Relaxed structures from a DFT study of the intrinsic stacking fault on (111) in a random zinc-blende InP0.75As0.25 alloy

They can include metastable forms and reference structures, such as a clean host or a free molecule. Learned potentials proposed many of the starting structures, and made any amorphous part.

The alloy (18 As, 72 In and 54 P atoms), relaxed in r2SCAN:
144
Lattice="12.6359 -7.2953 0 0 14.5906 0 0 -2.4318 20.6519" pbc="T T T"
In 10.517 -6.098 0.374
In 12.575 -2.487 0.413
In 4.283 -2.394 0.444
In 8.426 -2.42 0.365
In 2.104 1.149 0.449
In 6.304 1.231 0.447
In 4.267 4.882 0.437
In 8.407 4.877 0.441
In 12.58 4.869 0.44
In 6.351 8.526 0.423
In 10.466 1.251 0.464
In 2.166 8.495 0.459
As 10.52 -6.113 3.007
P 4.221 -2.416 3.003
As 8.403 -2.402 3
P 2.121 1.195 3.01
P 6.311 1.237 3.015
P 10.52 1.253 3.028
P 12.631 4.842 3.003
As 0.008 4.862 3.036
P 4.242 4.859 2.998
P 8.411 4.852 3.01
P 2.125 8.537 3.013
P 6.313 8.505 2.99
In 2.1 -1.234 3.814
In 4.208 2.431 3.85
In 2.176 6.117 3.829
In 6.321 6.084 3.848
In 4.229 9.744 3.822
In 8.378 -4.871 3.897
In 6.266 -1.167 3.903
In 10.525 -1.15 3.916
In 0.037 2.384 3.914
In 8.412 2.437 3.875
In 10.528 6.002 3.886
In 0.01 9.724 3.865
As 2.103 -1.211 6.444
P 4.223 2.413 6.415
P 8.43 2.429 6.44
P 12.608 2.429 6.438
P 6.337 6.065 6.408
P 10.519 6.06 6.449
P 8.43 -4.851 6.454
P 12.616 -4.884 6.473
P 6.336 -1.195 6.47
P 10.506 -1.198 6.474
As 2.108 6.074 6.457
As 4.234 9.729 6.455
In 6.319 3.641 7.233
In 8.42 7.297 7.237
In 12.585 -7.293 7.329
In 6.367 -3.609 7.341
In 10.529 -3.631 7.291
In 4.257 0.018 7.335
In 8.419 0.02 7.324
In 12.585 0.025 7.324
In 2.111 3.578 7.278
In 10.52 3.644 7.304
In 4.279 7.257 7.344
In 2.056 10.913 7.34
P 6.32 -3.627 9.906
P 10.508 -3.621 9.86
P 0.009 -0.027 9.892
P 4.217 -0.024 9.9
P 8.424 -0.004 9.894
P 12.611 0.027 9.884
As 2.101 3.634 9.905
As 6.321 3.626 9.863
P 10.563 3.628 9.871
P 4.223 7.32 9.901
As 8.423 7.315 9.862
P 2.099 10.948 9.897
In 10.583 -6.042 10.703
In 4.208 -2.443 10.745
In 12.58 -2.394 10.723
In 8.483 4.835 10.728
In 2.099 8.516 10.692
In 8.417 -2.422 10.756
In 2.111 1.146 10.777
In 6.313 1.158 10.78
In 10.512 1.222 10.754
In 12.634 4.849 10.763
In 4.227 4.919 10.788
In 6.288 8.554 10.787
As 10.546 -6.067 13.332
P 4.225 -2.423 13.324
P 8.4 -2.402 13.33
P 12.623 -2.425 13.289
P 2.121 1.189 13.346
P 6.306 1.195 13.35
P 10.5 1.215 13.327
P 4.216 4.861 13.349
As 2.12 8.512 13.327
P 0.012 12.147 13.339
As 8.425 4.842 13.361
P 6.309 8.54 13.359
In 12.586 -0.017 14.142
In 2.091 3.646 14.114
In 6.314 -3.628 14.213
In 10.516 -3.58 14.158
In 0.04 -0.034 14.219
In 4.222 -0.016 14.202
In 8.41 0.012 14.211
In 6.27 3.602 14.223
In 10.583 3.615 14.242
In 4.258 7.268 14.23
In 8.387 7.324 14.229
In 2.128 10.993 14.206
As 10.488 -3.652 16.786
P 6.306 -3.639 16.792
P 0 -0.055 16.786
P 4.233 -0.024 16.774
P 8.393 0.026 16.788
As 12.62 0.039 16.771
As 2.133 3.635 16.753
P 6.319 3.637 16.796
P 10.533 3.651 16.811
P 4.258 7.299 16.795
P 8.407 7.28 16.797
P 2.127 10.973 16.777
In 10.531 -6.146 17.626
In 2.112 1.143 17.595
In -0.001 4.868 17.647
In 8.416 4.853 17.626
In 2.168 8.547 17.592
In 6.336 8.529 17.647
In 4.219 -2.43 17.654
In 8.361 -2.38 17.669
In 6.297 1.222 17.655
In 10.467 1.244 17.68
In 4.262 4.888 17.672
In 0.013 12.124 17.658
P 10.499 -6.112 20.185
P 4.229 -2.424 20.224
P 8.394 -2.408 20.231
As 2.123 1.189 20.219
P 6.332 1.213 20.224
P 10.488 1.229 20.243
P 12.628 4.847 20.222
P 4.258 4.869 20.238
P 8.416 4.851 20.197
As 2.127 8.536 20.223
P 6.334 8.513 20.21
As 12.619 -2.424 20.262

The alloy (18 As, 72 In and 54 P atoms), relaxed in r2SCAN:
144
Lattice="12.6359 -7.2953 0 0 14.5906 0 2.106 1.2159 20.652" pbc="T T T"
In 12.576 -2.481 0.412
In 4.287 -2.394 0.45
In 8.423 -2.422 0.367
In 2.102 1.146 0.448
In 6.303 1.233 0.441
In 4.267 4.882 0.428
In 8.406 4.877 0.437
In 12.581 4.874 0.44
In 6.354 8.529 0.43
In 10.521 8.49 0.377
In 10.469 1.251 0.463
In 2.161 8.493 0.461
As 8.399 -2.406 3.002
As 12.642 -2.434 3.034
P 2.119 1.192 3.009
P 6.308 1.236 3.01
P 10.519 1.25 3.028
P 8.409 4.849 3.008
P 12.63 4.839 3.003
P 4.24 4.856 2.992
P 2.122 8.533 3.014
P 6.312 8.503 2.995
As 10.519 8.473 3.009
P 4.22 12.172 3.008
In 4.206 2.431 3.847
In 2.176 6.113 3.828
In 6.32 6.081 3.847
In 4.226 9.741 3.826
In 2.098 13.355 3.815
In 12.672 -4.913 3.911
In 6.264 -1.166 3.904
In 10.522 -1.153 3.914
In 8.409 2.434 3.874
In 12.644 2.426 3.866
In 10.526 5.998 3.886
In 8.378 9.717 3.9
P 4.223 2.419 6.414
P 8.429 2.43 6.44
P 12.61 2.429 6.44
P 6.341 6.067 6.408
P 10.522 6.06 6.448
As 2.103 13.384 6.444
P 12.616 -4.879 6.469
P 6.337 -1.188 6.471
P 10.505 -1.198 6.472
As 2.11 6.077 6.456
As 4.237 9.73 6.46
P 8.434 9.743 6.456
In 6.32 3.644 7.235
In 8.425 7.299 7.234
In 10.532 -3.628 7.294
In 4.255 0.024 7.334
In 8.421 0.022 7.328
In 12.583 0.021 7.323
In 2.11 3.582 7.277
In 10.52 3.644 7.302
In 4.283 7.256 7.346
In 12.585 7.304 7.329
In 2.057 10.917 7.339
In 6.37 10.987 7.339
P 10.513 -3.621 9.865
P 4.214 -0.019 9.898
P 8.427 -0.008 9.898
P 12.604 0.014 9.883
As 2.094 3.632 9.904
As 6.318 3.625 9.866
P 10.559 3.625 9.868
P 4.224 7.31 9.903
As 8.431 7.315 9.858
P 12.643 7.277 9.891
P 2.097 10.952 9.896
P 6.327 10.969 9.903
In 12.58 -2.403 10.75
In 8.481 4.837 10.725
In 2.091 8.511 10.668
In 10.583 8.554 10.717
In 4.213 12.152 10.737
In 8.427 -2.426 10.769
In 2.11 1.15 10.784
In 6.316 1.154 10.778
In 10.513 1.221 10.758
In 4.217 4.906 10.796
In 12.626 4.858 10.75
In 6.293 8.555 10.766
P 8.421 -2.408 13.346
P 12.623 -2.439 13.322
P 6.312 1.189 13.345
P 10.503 1.217 13.331
P 12.634 4.868 13.324
As 2.105 8.505 13.294
P 6.319 8.54 13.333
P 4.235 12.175 13.315
P 2.118 1.193 13.355
P 4.203 4.839 13.36
As 8.426 4.848 13.357
As 10.548 8.532 13.351
In 12.585 -0.023 14.15
In 2.119 10.994 14.134
In 10.522 -3.586 14.23
In 4.221 -0.006 14.201
In 8.414 0.01 14.216
In 2.083 3.633 14.181
In 6.279 3.596 14.212
In 10.582 3.621 14.238
In 4.257 7.273 14.162
In 8.386 7.327 14.234
In 12.678 7.266 14.237
In 6.323 10.957 14.198
P 10.518 -3.654 16.797
P 4.229 0.019 16.773
P 8.412 0.007 16.793
As 12.59 -0.018 16.781
P 2.092 3.599 16.759
P 6.33 3.617 16.781
P 10.512 3.665 16.807
As 4.255 7.281 16.788
P 8.427 7.301 16.804
P 12.631 7.299 16.807
As 2.101 10.996 16.766
P 6.356 10.957 16.773
In 12.638 -2.5 17.643
In 8.438 -2.415 17.641
In 2.114 1.185 17.639
In 4.207 4.781 17.597
In 8.403 4.872 17.636
In 2.102 8.52 17.623
In 10.525 8.51 17.631
In 4.278 12.195 17.611
In 6.32 1.21 17.653
In 10.47 1.257 17.676
In 12.582 4.895 17.686
In 6.376 8.554 17.683
P 12.606 -2.465 20.198
P 8.439 -2.431 20.206
P 2.099 1.201 20.209
P 6.334 1.221 20.224
P 10.501 1.237 20.236
As 4.225 4.834 20.22
P 8.438 4.863 20.211
P 12.597 4.879 20.247
As 2.087 8.522 20.245
P 6.366 8.524 20.246
P 10.524 8.503 20.202
As 4.236 12.185 20.236

The alloy (18 As, 72 In and 54 P atoms), relaxed in r2SCAN:
144
Lattice="12.6359 -7.2953 0 0 14.5906 0 -2.106 1.2159 20.6521" pbc="T T T"
In 12.574 -2.487 0.416
In 4.29 -2.391 0.445
In 8.422 -2.419 0.371
In 2.102 1.144 0.444
In 6.305 1.231 0.444
In 4.267 4.887 0.432
In 8.409 4.874 0.436
In 12.574 4.873 0.433
In 6.347 8.529 0.429
In 10.522 8.493 0.379
In 10.464 1.256 0.462
In 2.166 8.49 0.461
P 4.224 -2.418 3.005
As 8.403 -2.404 3.004
P 2.122 1.191 3.005
P 6.313 1.234 3.013
P 10.521 1.252 3.027
P 8.413 4.848 3.008
As 0.01 4.859 3.039
P 4.244 4.857 2.994
P 2.127 8.532 3.015
P 6.314 8.504 2.994
As 10.524 8.474 3.011
P -0.005 12.134 2.998
In 4.208 2.429 3.845
In 2.179 6.112 3.829
In 6.324 6.082 3.845
In 4.229 9.742 3.824
In 2.099 13.353 3.81
In 6.266 -1.168 3.907
In 10.526 -1.15 3.915
In 0.041 2.381 3.915
In 8.412 2.435 3.878
In 10.529 5.999 3.887
In 0.011 9.721 3.864
In 8.38 9.718 3.898
As 2.097 -1.209 6.44
P 4.218 2.416 6.411
P 8.426 2.431 6.444
P 6.338 6.068 6.406
P 10.518 6.063 6.449
P -0.029 9.724 6.438
P 8.43 -4.845 6.455
P 6.332 -1.192 6.473
P 10.504 -1.195 6.473
P -0.019 2.415 6.473
As 2.11 6.075 6.455
As 4.233 9.729 6.457
In 6.313 3.644 7.229
In 8.42 7.302 7.234
In 6.365 -3.607 7.344
In 10.532 -3.627 7.291
In 4.25 0.019 7.332
In 8.416 0.021 7.328
In 2.11 3.582 7.281
In 10.52 3.647 7.304
In -0.049 7.316 7.322
In 4.281 7.256 7.346
In 2.055 10.915 7.337
In -0.053 14.598 7.331
P 6.319 -3.63 9.909
P 10.517 -3.623 9.861
P 4.21 -0.025 9.896
P 8.421 -0.011 9.896
As 2.1 3.636 9.909
As 6.31 3.629 9.859
P 10.565 3.631 9.871
P -0.017 7.307 9.882
P 4.224 7.313 9.904
As 8.425 7.321 9.859
P 2.103 10.948 9.893
P 0.011 14.571 9.894
In 10.583 -6.039 10.711
In 10.52 1.216 10.732
In 8.475 4.839 10.709
In 2.1 8.515 10.683
In 4.209 12.15 10.75
In 8.424 -2.437 10.756
In 2.114 1.154 10.784
In 6.306 1.159 10.769
In -0.054 4.892 10.753
In 4.218 4.916 10.807
In 6.285 8.549 10.789
In 0.007 12.152 10.755
As 10.544 -6.064 13.344
P 4.226 -2.417 13.331
P 8.414 -2.427 13.328
P 6.293 1.201 13.335
P 10.515 1.206 13.297
P -0.011 4.855 13.327
As 8.41 4.852 13.339
As 2.122 8.512 13.316
P 0.03 12.162 13.329
P 2.126 1.201 13.354
P 4.202 4.858 13.372
P 6.304 8.53 13.361
In 8.407 0.008 14.136
In -0.039 7.276 14.144
In 6.313 -3.635 14.205
In 10.519 -3.592 14.219
In 0.048 -0.02 14.222
In 4.218 -0.009 14.216
In 2.092 3.639 14.185
In 6.27 3.604 14.222
In 10.582 3.622 14.157
In 4.248 7.271 14.242
In 8.385 7.323 14.237
In 2.133 10.985 14.206
P 10.52 -3.681 16.785
P 0.021 0.016 16.789
P 4.201 0.002 16.793
As 8.384 -0.011 16.771
P 2.119 3.625 16.763
P 6.278 3.661 16.795
As 10.533 3.686 16.783
As 0.028 7.283 16.774
P 4.228 7.291 16.81
P 8.407 7.312 16.807
P 6.308 10.928 16.78
P 2.149 10.961 16.778
In 8.418 -2.493 17.64
In 4.233 -2.419 17.64
In 2.113 1.218 17.647
In 0.003 4.791 17.604
In 10.535 8.484 17.632
In 0.071 12.192 17.624
In 10.525 1.217 17.652
In 6.258 1.256 17.669
In 4.185 4.868 17.652
In 8.359 4.894 17.655
In 2.162 8.548 17.657
In 6.311 8.515 17.652
P 8.388 -2.463 20.196
P 4.23 -2.432 20.205
P 2.124 1.225 20.22
P 6.289 1.237 20.231
As 0.016 4.836 20.225
P 4.224 4.861 20.221
P 8.382 4.878 20.224
P 2.153 8.522 20.228
P 6.31 8.505 20.216
P 10.521 8.497 20.204
As 0.023 12.184 20.246
As 10.509 1.223 20.266

The alloy (18 As, 72 In and 54 P atoms), relaxed in r2SCAN:
144
Lattice="12.6359 -7.2953 0 0 14.5906 0 2.106 1.2159 20.6523" pbc="T T T"
In 12.583 -2.476 0.402
In 4.27 -2.399 0.447
In 8.411 -2.425 0.375
In 2.105 1.149 0.446
In 6.303 1.231 0.441
In 4.275 4.879 0.441
In 8.413 4.88 0.434
In 6.341 8.519 0.426
In 10.519 8.492 0.38
In 10.479 1.256 0.454
In 12.585 4.881 0.453
In 2.16 8.489 0.46
As 8.396 -2.407 3.008
As 12.648 -2.429 3.026
P 2.123 1.196 3.007
P 6.31 1.235 3.01
P 10.526 1.252 3.02
P 12.633 4.845 3.013
P 4.247 4.856 3.002
P 8.414 4.851 3.006
P 2.123 8.533 3.012
P 6.309 8.498 2.992
As 10.52 8.475 3.012
P 4.215 12.172 3.006
In 2.18 6.114 3.829
In 4.226 9.741 3.822
In 2.1 13.361 3.822
In 12.674 -4.908 3.907
In 6.259 -1.168 3.904
In 10.525 -1.151 3.908
In 4.21 2.429 3.852
In 8.414 2.434 3.868
In 12.647 2.427 3.866
In 10.527 6.002 3.892
In 6.326 6.08 3.853
In 8.374 9.714 3.9
P 4.223 2.414 6.417
P 8.429 2.427 6.435
P 12.607 2.427 6.44
P 6.34 6.065 6.413
As 2.1 13.385 6.45
P 12.615 -4.877 6.465
P 6.329 -1.193 6.471
P 10.504 -1.199 6.466
As 2.107 6.075 6.456
P 10.518 6.062 6.453
As 4.23 9.727 6.455
P 8.426 9.739 6.457
In 6.321 3.64 7.234
In 8.421 7.298 7.246
In 10.528 -3.63 7.288
In 4.253 0.02 7.344
In 8.417 0.017 7.319
In 12.583 0.02 7.323
In 2.111 3.58 7.277
In 10.518 3.644 7.301
In 4.28 7.254 7.346
In 12.582 7.308 7.329
In 2.054 10.916 7.337
In 6.361 10.983 7.339
P 10.514 -3.62 9.858
P 4.217 -0.02 9.91
P 8.427 -0.015 9.888
P 12.611 0.015 9.884
As 2.106 3.639 9.904
As 6.328 3.623 9.865
P 10.566 3.626 9.867
P 4.222 7.314 9.903
As 8.429 7.318 9.871
P 12.648 7.287 9.892
P 2.096 10.954 9.893
P 6.314 10.965 9.905
In 8.418 -2.437 10.75
In 12.585 -2.405 10.735
In 10.512 1.216 10.739
In 8.489 4.835 10.723
In 12.632 4.867 10.742
In 2.094 8.518 10.672
In 10.585 8.558 10.714
In 4.203 12.15 10.747
In 2.115 1.162 10.782
In 6.324 1.152 10.774
In 4.232 4.911 10.791
In 6.285 8.554 10.775
P 8.41 -2.422 13.316
P 12.619 -2.442 13.298
P 2.122 1.203 13.346
P 6.317 1.19 13.335
P 10.502 1.202 13.302
P 4.224 4.846 13.346
As 8.425 4.844 13.349
P 12.649 4.878 13.308
As 2.106 8.519 13.296
P 6.31 8.533 13.338
As 10.541 8.535 13.341
P 4.212 12.174 13.322
In 10.526 -1.223 14.142
In 12.575 2.456 14.132
In 2.093 6.029 14.127
In 12.692 -4.836 14.215
In 6.313 -1.22 14.186
In 4.229 2.41 14.181
In 8.411 2.365 14.224
In 6.283 6.117 14.212
In 10.579 6.062 14.235
In 4.243 9.765 14.199
In 8.383 9.763 14.214
In 2.108 13.369 14.196
P 12.65 -4.891 16.788
P 6.304 -1.214 16.76
As 10.498 -1.225 16.778
P 4.23 2.398 16.756
P 8.395 2.436 16.796
As 12.613 2.475 16.765
As 2.126 6.053 16.754
P 6.346 6.092 16.78
P 10.532 6.094 16.8
P 4.252 9.745 16.765
P 8.406 9.716 16.785
P 2.104 13.388 16.768
In 2.128 1.213 17.636
In 6.315 1.197 17.646
In 4.284 4.815 17.591
In 8.435 4.868 17.636
In 2.149 8.546 17.593
In 10.521 8.52 17.625
In 4.205 12.171 17.59
In 8.351 -2.467 17.653
In 12.633 -2.486 17.661
In 10.479 1.248 17.689
In 12.639 4.939 17.678
In 6.32 8.506 17.658
P 12.6 -2.459 20.216
P 8.422 -2.439 20.22
P 2.1 1.205 20.213
P 6.332 1.218 20.224
As 4.239 4.838 20.221
P 8.446 4.862 20.217
P 12.61 4.888 20.245
As 2.094 8.524 20.224
P 6.355 8.51 20.234
P 10.521 8.507 20.202
As 4.22 12.179 20.226
P 10.506 1.235 20.251

The alloy (18 As, 72 In and 54 P atoms), relaxed in r2SCAN:
144
Lattice="12.6359 -7.2953 0 0 14.5906 0 -2.106 1.2159 20.6522" pbc="T T T"
In 12.564 -2.48 0.412
In 4.283 -2.391 0.448
In 8.414 -2.419 0.379
In 2.102 1.145 0.446
In 6.316 1.218 0.441
In 4.277 4.879 0.435
In 8.427 4.869 0.439
In 12.573 4.881 0.44
In 6.347 8.528 0.431
In 10.518 8.499 0.376
In 10.467 1.254 0.459
In 2.16 8.492 0.452
P 4.219 -2.417 3.007
As 8.397 -2.404 3.011
P 2.122 1.193 3.007
P 6.316 1.229 3.01
P 10.52 1.252 3.023
P 8.42 4.848 3.01
As 0.005 4.864 3.034
P 4.248 4.855 2.998
P 2.121 8.534 3.007
P 6.312 8.503 2.996
As 10.52 8.478 3.009
P -0.008 12.14 3.003
In 4.213 2.426 3.844
In 2.179 6.114 3.823
In 6.328 6.08 3.847
In 4.225 9.741 3.821
In 2.097 13.356 3.815
In 6.261 -1.169 3.912
In 10.522 -1.149 3.915
In 0.038 2.385 3.91
In 8.413 2.434 3.876
In 10.529 6.005 3.893
In 0.009 9.724 3.861
In 8.377 9.717 3.903
As 2.103 -1.207 6.445
P 4.227 2.412 6.412
P 8.432 2.427 6.441
P 6.344 6.064 6.408
P -0.026 9.723 6.436
P 8.431 -4.85 6.459
P 6.333 -1.195 6.477
P 10.506 -1.198 6.472
P -0.017 2.417 6.468
As 2.112 6.075 6.451
P 10.521 6.064 6.454
As 4.232 9.727 6.454
In 6.322 3.64 7.234
In 8.422 7.299 7.245
In 6.363 -3.611 7.341
In 10.532 -3.629 7.292
In 4.254 0.019 7.342
In 8.419 0.018 7.326
In 2.115 3.58 7.272
In 10.522 3.645 7.301
In -0.049 7.316 7.322
In 4.284 7.253 7.342
In 2.056 10.916 7.336
In -0.049 14.601 7.331
P 6.309 -3.631 9.905
P 10.513 -3.617 9.862
P 4.212 -0.024 9.907
P 8.422 -0.014 9.894
As 2.104 3.639 9.899
As 6.321 3.621 9.865
P 10.564 3.629 9.868
P -0.026 7.311 9.883
P 4.221 7.312 9.9
As 8.421 7.321 9.871
P 2.092 10.953 9.893
P 0.011 14.582 9.893
In 10.582 -6.032 10.707
In 8.411 -2.438 10.75
In 10.511 1.219 10.737
In 8.483 4.837 10.717
In -0.048 4.892 10.737
In 2.095 8.517 10.667
In 4.201 12.147 10.747
In -0.006 12.163 10.749
In 2.115 1.163 10.781
In 6.316 1.151 10.776
In 4.227 4.911 10.79
In 6.279 8.553 10.786
As 10.539 -6.055 13.332
P 4.213 -2.422 13.321
P 8.401 -2.425 13.315
P 2.13 1.206 13.345
P 6.308 1.189 13.339
P 10.505 1.204 13.299
P 4.222 4.847 13.345
As 8.419 4.849 13.341
P -0.005 4.856 13.301
As 2.116 8.516 13.29
P 0.018 12.173 13.315
P 6.302 8.532 13.353
In 10.525 -1.228 14.119
In 2.103 6.036 14.143
In -0.047 9.743 14.127
In 8.383 -4.831 14.214
In 2.12 -1.218 14.195
In 6.306 -1.221 14.195
In 4.228 2.42 14.195
In 8.406 2.368 14.206
In 0.057 2.454 14.203
In 6.275 6.113 14.222
In 10.573 6.064 14.223
In 4.235 9.768 14.22
As 10.498 -1.236 16.748
P 2.123 -1.193 16.766
P 6.291 -1.214 16.771
P 0.016 2.396 16.773
P 4.225 2.419 16.774
P 8.387 2.442 16.774
As 2.144 6.064 16.776
P 6.331 6.084 16.792
P 10.522 6.096 16.787
P 4.237 9.748 16.791
P 8.406 9.709 16.785
As 0 9.757 16.758
In 10.528 -6.073 17.625
In 8.352 -2.467 17.632
In 4.2 -2.422 17.639
In 2.127 1.22 17.644
In 6.312 1.208 17.641
In 10.477 1.244 17.622
In 0.003 4.805 17.621
In 8.429 4.868 17.632
In 6.313 8.502 17.649
In 0.009 12.237 17.616
In 4.281 4.822 17.668
In 2.152 8.54 17.67
P 8.376 -2.456 20.196
P 4.221 -2.432 20.21
P 2.126 1.224 20.222
P 6.3 1.228 20.216
As 10.506 1.226 20.246
As 0.013 4.841 20.244
P 4.245 4.852 20.238
P 8.397 4.873 20.213
P 2.153 8.517 20.243
P 6.31 8.499 20.219
P 10.518 8.505 20.205
As 0.015 12.191 20.245

The alloy (18 As, 72 In and 54 P atoms), relaxed in r2SCAN:
144
Lattice="12.6359 -7.2953 0 0 14.5906 0 0 -2.4318 20.6523" pbc="T T T"
In 10.514 -6.08 0.369
In 12.574 -2.485 0.415
In 4.281 -2.395 0.445
In 8.42 -2.425 0.374
In 6.306 1.226 0.443
In 4.27 4.874 0.446
In 8.408 4.877 0.443
In 12.582 4.88 0.443
In 2.165 8.483 0.447
In 6.35 8.52 0.424
In 2.108 1.163 0.45
In 10.465 1.244 0.459
As 10.517 -6.108 3.003
P 4.219 -2.418 3.004
As 8.399 -2.408 3.007
P 2.124 1.2 3.01
P 6.312 1.232 3.012
P 10.521 1.247 3.024
P 12.631 4.844 3.006
As 0.008 4.86 3.036
P 4.245 4.853 3.005
P 8.412 4.85 3.013
P 2.123 8.53 3.003
P 6.311 8.5 2.991
In 2.1 -1.231 3.814
In 2.178 6.113 3.828
In 4.225 9.74 3.817
In 8.374 -4.876 3.904
In 6.263 -1.169 3.905
In 10.523 -1.154 3.915
In 0.036 2.383 3.913
In 4.213 2.427 3.856
In 8.413 2.433 3.872
In 10.527 6.007 3.885
In 6.323 6.081 3.853
In 0.011 9.722 3.859
As 2.102 -1.203 6.444
P 4.226 2.416 6.42
P 8.431 2.429 6.438
P 12.608 2.431 6.434
P 6.34 6.068 6.414
P 10.52 6.067 6.449
P 12.616 -4.876 6.47
P 8.428 -4.849 6.46
P 6.332 -1.192 6.472
P 10.506 -1.196 6.472
As 2.109 6.078 6.455
As 4.231 9.73 6.451
In 6.323 3.642 7.237
In 8.421 7.299 7.245
In 12.585 -7.283 7.331
In 6.362 -3.608 7.339
In 10.529 -3.628 7.292
In 4.255 0.021 7.342
In 8.418 0.02 7.322
In 12.586 0.024 7.322
In 2.112 3.582 7.276
In 10.52 3.649 7.298
In 4.28 7.259 7.346
In 2.055 10.919 7.334
P 6.312 -3.633 9.904
P 10.512 -3.622 9.862
P 0.012 -0.012 9.894
P 4.216 -0.025 9.908
P 8.425 -0.017 9.891
P 12.611 0.016 9.882
As 2.103 3.635 9.903
As 6.327 3.617 9.867
P 10.564 3.626 9.865
P 4.22 7.313 9.903
As 8.423 7.313 9.871
P 2.094 10.951 9.891
In 10.581 -6.038 10.709
In 4.203 -2.445 10.743
In 8.413 -2.439 10.749
In 12.585 -2.403 10.733
In 10.511 1.217 10.735
In 8.486 4.832 10.727
In 12.631 4.863 10.744
In 2.094 8.517 10.676
In 6.321 1.147 10.777
In 2.117 1.157 10.786
In 4.231 4.91 10.783
In 6.283 8.55 10.783
As 10.535 -6.059 13.335
P 4.215 -2.418 13.316
P 8.403 -2.42 13.316
P 12.624 -2.432 13.295
P 6.316 1.188 13.34
P 10.503 1.206 13.297
P 4.226 4.848 13.336
As 2.11 8.521 13.301
P 6.306 8.532 13.348
P 0.015 12.169 13.31
P 2.13 1.201 13.351
As 8.422 4.845 13.354
In 10.522 -1.22 14.128
In 12.576 2.452 14.137
In 2.103 6.03 14.131
In 8.382 -4.824 14.214
In 2.115 -1.23 14.194
In 6.307 -1.221 14.198
In 4.236 2.422 14.185
In 8.412 2.363 14.222
In 0.053 2.46 14.189
In 6.276 6.114 14.22
In 10.58 6.06 14.234
In 4.242 9.773 14.209
P 8.403 -4.865 16.785
P 2.117 -1.216 16.765
P 6.293 -1.217 16.776
As 10.494 -1.222 16.762
P 0.01 2.408 16.754
P 4.241 2.421 16.761
P 8.397 2.429 16.793
As 12.612 2.466 16.771
As 2.143 6.053 16.761
P 6.332 6.086 16.79
P 10.533 6.089 16.799
P 4.248 9.758 16.778
In 10.523 -6.067 17.6
In 12.633 -2.481 17.622
In 2.129 1.215 17.571
In 6.315 1.198 17.649
In 8.428 4.862 17.624
In 2.152 8.543 17.603
In 6.316 8.505 17.644
In 8.354 -2.455 17.66
In 4.206 -2.42 17.652
In 10.476 1.239 17.695
In 4.281 4.821 17.666
In 0.011 12.229 17.67
P 10.495 -6.093 20.172
P 4.225 -2.423 20.227
P 8.393 -2.42 20.229
As 12.615 -2.43 20.246
As 2.124 1.202 20.207
P 6.336 1.209 20.226
P 4.263 4.854 20.239
P 8.419 4.853 20.202
P 12.629 4.866 20.236
As 2.124 8.534 20.236
P 6.329 8.506 20.214
P 10.493 1.229 20.258
